Relaxed structures from a DFT study of CH2C adsorbed on Sc/Si-terminated ScSi(010) (axes c < a < b)

They can include metastable forms and reference structures, such as a clean host or a free molecule. Learned potentials proposed many of the starting structures, and made any amorphous part.

A slab (C2H2Sc32Si32), relaxed in rev-vdW-DF2 with the first 32 atoms held:
68
Lattice="10.8048 0 0 -0.896 10.7675 0 0 0 25" pbc="T T F"
Sc 0.619 0.673 6
Sc 6.022 0.673 6
Sc 3.096 3.365 6
Sc 8.499 3.365 6
Sc 0.171 6.057 6
Sc 5.574 6.057 6
Sc 2.648 8.749 6
Sc 8.051 8.749 6
Si 3.321 0.673 6.562
Si 8.723 0.673 6.562
Si 0.395 3.365 6.562
Si 5.798 3.365 6.562
Si 2.873 6.057 6.562
Si 8.275 6.057 6.562
Si -0.053 8.749 6.562
Si 5.35 8.749 6.562
Si 4.559 2.019 8.182
Si 9.961 2.019 8.182
Si 1.634 4.711 8.182
Si 7.036 4.711 8.182
Si 4.111 7.403 8.182
Si 9.514 7.403 8.182
Si 1.186 10.095 8.182
Si 6.588 10.095 8.182
Sc 1.858 2.019 8.744
Sc 7.26 2.019 8.744
Sc 4.335 4.711 8.744
Sc 9.738 4.711 8.744
Sc 1.41 7.403 8.744
Sc 6.812 7.403 8.744
Sc 3.887 10.095 8.744
Sc 9.289 10.095 8.744
Sc 4.558 2.056 10.948
Sc 4.128 7.383 10.914
Sc 1.159 10.117 10.899
Sc 9.981 2.009 10.957
Sc 1.639 4.669 10.95
Sc 7.03 4.723 10.953
Sc 9.465 7.403 10.95
Sc 6.62 10.088 10.957
Si 1.333 7.333 11.406
Si 3.941 10.162 11.396
Si 7.269 2.02 11.499
Si 4.324 4.717 11.543
Si 9.738 4.708 11.498
Si 1.879 2.013 11.553
Si 6.797 7.42 11.553
Si 9.292 10.079 11.55
Si 2.615 8.757 12.679
Si 6.033 0.673 13.149
Si 0.631 0.67 13.185
Si 3.106 3.372 13.223
Si 8.508 3.363 13.175
Si 0.182 6.059 13.168
Si 5.586 6.053 13.166
Si 8.034 8.749 13.23
Sc 8.72 0.677 13.609
Sc 0.397 3.38 13.609
Sc 5.811 3.358 13.602
Sc 8.293 6.047 13.604
Sc 3.347 0.43 13.694
Sc 2.908 6.264 13.675
Sc 5.04 8.709 13.747
Sc 0.145 8.771 13.66
C 2.568 9.049 14.533
C 3.306 8.06 15.342
H 2.762 7.124 15.684
H 3.791 8.42 16.269

A slab (C2H2Sc32Si32), relaxed in rev-vdW-DF2 with the first 32 atoms held:
68
Lattice="10.8048 0 0 -0.896 10.7675 0 0 0 25" pbc="T T F"
Sc 0.619 0.673 6
Sc 6.022 0.673 6
Sc 3.096 3.365 6
Sc 8.499 3.365 6
Sc 0.171 6.057 6
Sc 5.574 6.057 6
Sc 2.648 8.749 6
Sc 8.051 8.749 6
Si 3.321 0.673 6.562
Si 8.723 0.673 6.562
Si 0.395 3.365 6.562
Si 5.798 3.365 6.562
Si 2.873 6.057 6.562
Si 8.275 6.057 6.562
Si -0.053 8.749 6.562
Si 5.35 8.749 6.562
Si 4.559 2.019 8.182
Si 9.961 2.019 8.182
Si 1.634 4.711 8.182
Si 7.036 4.711 8.182
Si 4.111 7.403 8.182
Si 9.514 7.403 8.182
Si 1.186 10.095 8.182
Si 6.588 10.095 8.182
Sc 1.858 2.019 8.744
Sc 7.26 2.019 8.744
Sc 4.335 4.711 8.744
Sc 9.738 4.711 8.744
Sc 1.41 7.403 8.744
Sc 6.812 7.403 8.744
Sc 3.887 10.095 8.744
Sc 9.289 10.095 8.744
Sc 4.556 2.022 10.92
Sc 9.974 2.021 10.944
Sc 1.636 4.707 10.938
Sc 7.037 4.734 10.944
Sc 4.109 7.389 10.934
Sc 9.51 7.409 10.946
Sc 1.164 10.091 10.942
Sc 6.598 10.085 10.936
Si 1.863 2.014 11.506
Si 7.272 2.057 11.478
Si 4.338 4.71 11.501
Si 9.735 4.714 11.497
Si 1.405 7.402 11.488
Si 6.809 7.408 11.502
Si 3.844 10.077 11.475
Si 9.287 10.103 11.512
Si 6.06 0.631 12.96
Si 3.089 3.375 13.121
Si 0.638 0.674 13.177
Si 8.514 3.379 13.158
Si 0.171 6.059 13.159
Si 5.575 6.05 13.167
Si 2.641 8.742 13.153
Si 8.052 8.749 13.182
Sc 8.728 0.687 13.592
Sc 5.783 3.273 13.64
Sc 0.402 3.369 13.578
Sc 2.868 6.058 13.573
Sc 8.271 6.059 13.584
Sc -0.048 8.75 13.587
Sc 5.341 8.727 13.572
Sc 3.411 0.708 13.692
C 5.56 1.311 14.655
C 4.988 0.563 15.68
H 4.129 10.229 15.771
H 4.658 1.058 16.604

A slab (C2H2Sc32Si32), relaxed in rev-vdW-DF2 with the first 32 atoms held:
68
Lattice="10.8048 0 0 -0.896 10.7675 0 0 0 25" pbc="T T F"
Sc 0.619 0.673 6
Sc 6.022 0.673 6
Sc 3.096 3.365 6
Sc 8.499 3.365 6
Sc 0.171 6.057 6
Sc 5.574 6.057 6
Sc 2.648 8.749 6
Sc 8.051 8.749 6
Si 3.321 0.673 6.562
Si 8.723 0.673 6.562
Si 0.395 3.365 6.562
Si 5.798 3.365 6.562
Si 2.873 6.057 6.562
Si 8.275 6.057 6.562
Si -0.053 8.749 6.562
Si 5.35 8.749 6.562
Si 4.559 2.019 8.182
Si 9.961 2.019 8.182
Si 1.634 4.711 8.182
Si 7.036 4.711 8.182
Si 4.111 7.403 8.182
Si 9.514 7.403 8.182
Si 1.186 10.095 8.182
Si 6.588 10.095 8.182
Sc 1.858 2.019 8.744
Sc 7.26 2.019 8.744
Sc 4.335 4.711 8.744
Sc 9.738 4.711 8.744
Sc 1.41 7.403 8.744
Sc 6.812 7.403 8.744
Sc 3.887 10.095 8.744
Sc 9.289 10.095 8.744
Sc 4.588 1.996 10.899
Sc 1.618 4.731 10.914
Sc 1.188 10.058 10.949
Sc 9.931 2.026 10.957
Sc 7.086 4.711 10.95
Sc 4.107 7.445 10.95
Sc 9.52 7.391 10.953
Sc 6.569 10.104 10.957
Si 1.804 1.95 11.396
Si 4.413 4.781 11.405
Si 1.422 7.396 11.543
Si 6.813 7.406 11.498
Si 9.282 10.093 11.499
Si 7.258 2.035 11.55
Si 9.754 4.694 11.554
Si 3.866 10.101 11.554
Si 3.131 3.356 12.677
Si 0.609 0.673 13.149
Si 6.01 0.676 13.185
Si 8.516 3.365 13.23
Si 0.16 6.06 13.167
Si 5.564 6.055 13.168
Si 2.639 8.741 13.223
Si 8.043 8.751 13.175
Sc 8.726 0.67 13.609
Sc 8.258 6.067 13.604
Sc 5.349 8.734 13.608
Sc -0.065 8.755 13.602
Sc 3.295 0.916 13.693
Sc 5.6 3.343 13.659
Sc 0.707 3.404 13.746
Sc 2.838 5.847 13.674
C 3.18 3.069 14.531
C 2.437 4.055 15.34
H 2.974 4.994 15.684
H 1.948 3.692 16.264

A slab (C2H2Sc32Si32), relaxed in rev-vdW-DF2 with the first 32 atoms held:
68
Lattice="10.8048 0 0 -0.896 10.7675 0 0 0 25" pbc="T T F"
Sc 0.619 0.673 6
Sc 6.022 0.673 6
Sc 3.096 3.365 6
Sc 8.499 3.365 6
Sc 0.171 6.057 6
Sc 5.574 6.057 6
Sc 2.648 8.749 6
Sc 8.051 8.749 6
Si 3.321 0.673 6.562
Si 8.723 0.673 6.562
Si 0.395 3.365 6.562
Si 5.798 3.365 6.562
Si 2.873 6.057 6.562
Si 8.275 6.057 6.562
Si -0.053 8.749 6.562
Si 5.35 8.749 6.562
Si 4.559 2.019 8.182
Si 9.961 2.019 8.182
Si 1.634 4.711 8.182
Si 7.036 4.711 8.182
Si 4.111 7.403 8.182
Si 9.514 7.403 8.182
Si 1.186 10.095 8.182
Si 6.588 10.095 8.182
Sc 1.858 2.019 8.744
Sc 7.26 2.019 8.744
Sc 4.335 4.711 8.744
Sc 9.738 4.711 8.744
Sc 1.41 7.403 8.744
Sc 6.812 7.403 8.744
Sc 3.887 10.095 8.744
Sc 9.289 10.095 8.744
Sc 4.581 2.022 10.942
Sc 9.952 2.029 10.936
Sc 1.636 4.724 10.934
Sc 7.04 4.704 10.946
Sc 4.109 7.406 10.938
Sc 9.513 7.379 10.944
Sc 1.19 10.091 10.92
Sc 6.576 10.092 10.944
Si 1.901 2.036 11.474
Si 7.263 2.01 11.512
Si 4.34 4.711 11.488
Si 9.74 4.705 11.502
Si 1.407 7.403 11.502
Si 6.814 7.399 11.497
Si 3.882 10.099 11.506
Si 9.279 10.056 11.479
Si 0.581 0.714 12.96
Si 2.657 8.737 13.121
Si 6.003 0.672 13.178
Si 3.103 3.37 13.154
Si 8.498 3.364 13.183
Si 0.17 6.063 13.167
Si 5.574 6.053 13.159
Si 8.036 8.734 13.159
Sc 8.718 0.658 13.593
Sc 0.404 3.386 13.573
Sc 5.793 3.364 13.587
Sc 2.877 6.055 13.573
Sc 8.278 6.054 13.584
Sc 5.344 8.744 13.578
Sc -0.038 8.84 13.64
Sc 3.23 0.637 13.692
C 1.082 0.035 14.655
C 1.653 0.78 15.684
H 1.621 1.881 15.773
H 1.976 0.283 16.609

A slab (C2H2Sc32Si32), relaxed in rev-vdW-DF2 with the first 32 atoms held:
68
Lattice="10.8048 0 0 -0.896 10.7675 0 0 0 25" pbc="T T F"
Sc 0.619 0.673 6
Sc 6.022 0.673 6
Sc 3.096 3.365 6
Sc 8.499 3.365 6
Sc 0.171 6.057 6
Sc 5.574 6.057 6
Sc 2.648 8.749 6
Sc 8.051 8.749 6
Si 3.321 0.673 6.562
Si 8.723 0.673 6.562
Si 0.395 3.365 6.562
Si 5.798 3.365 6.562
Si 2.873 6.057 6.562
Si 8.275 6.057 6.562
Si -0.053 8.749 6.562
Si 5.35 8.749 6.562
Si 4.559 2.019 8.182
Si 9.961 2.019 8.182
Si 1.634 4.711 8.182
Si 7.036 4.711 8.182
Si 4.111 7.403 8.182
Si 9.514 7.403 8.182
Si 1.186 10.095 8.182
Si 6.588 10.095 8.182
Sc 1.858 2.019 8.744
Sc 7.26 2.019 8.744
Sc 4.335 4.711 8.744
Sc 9.738 4.711 8.744
Sc 1.41 7.403 8.744
Sc 6.812 7.403 8.744
Sc 3.887 10.095 8.744
Sc 9.289 10.095 8.744
Sc 4.56 2.031 10.944
Sc 9.968 2.016 10.945
Sc 1.632 4.689 10.942
Sc 7.033 4.712 10.937
Sc 4.115 7.399 10.92
Sc 9.501 7.399 10.934
Sc 1.175 10.103 10.936
Sc 6.612 10.097 10.944
Si 1.867 2.017 11.512
Si 7.264 2.017 11.497
Si 4.33 4.715 11.506
Si 9.738 4.706 11.488
Si 1.397 7.359 11.475
Si 6.812 7.406 11.501
Si 3.924 10.108 11.479
Si 9.295 10.092 11.501
Si 2.604 8.783 12.964
Si 5.585 6.05 13.12
Si 0.619 0.674 13.182
Si 6.035 0.689 13.158
Si 3.096 3.383 13.177
Si 8.502 3.365 13.159
Si 0.166 6.049 13.154
Si 8.044 8.749 13.166
Sc 3.334 0.679 13.593
Sc 8.725 0.669 13.584
Sc 0.396 3.37 13.587
Sc 5.802 3.371 13.578
Sc 8.276 6.053 13.572
Sc -0.074 8.738 13.572
Sc 5.261 8.726 13.639
Sc 2.901 6.148 13.691
C 3.327 8.337 14.657
C 2.638 7.701 15.685
H 1.539 7.643 15.784
H 3.167 7.414 16.604
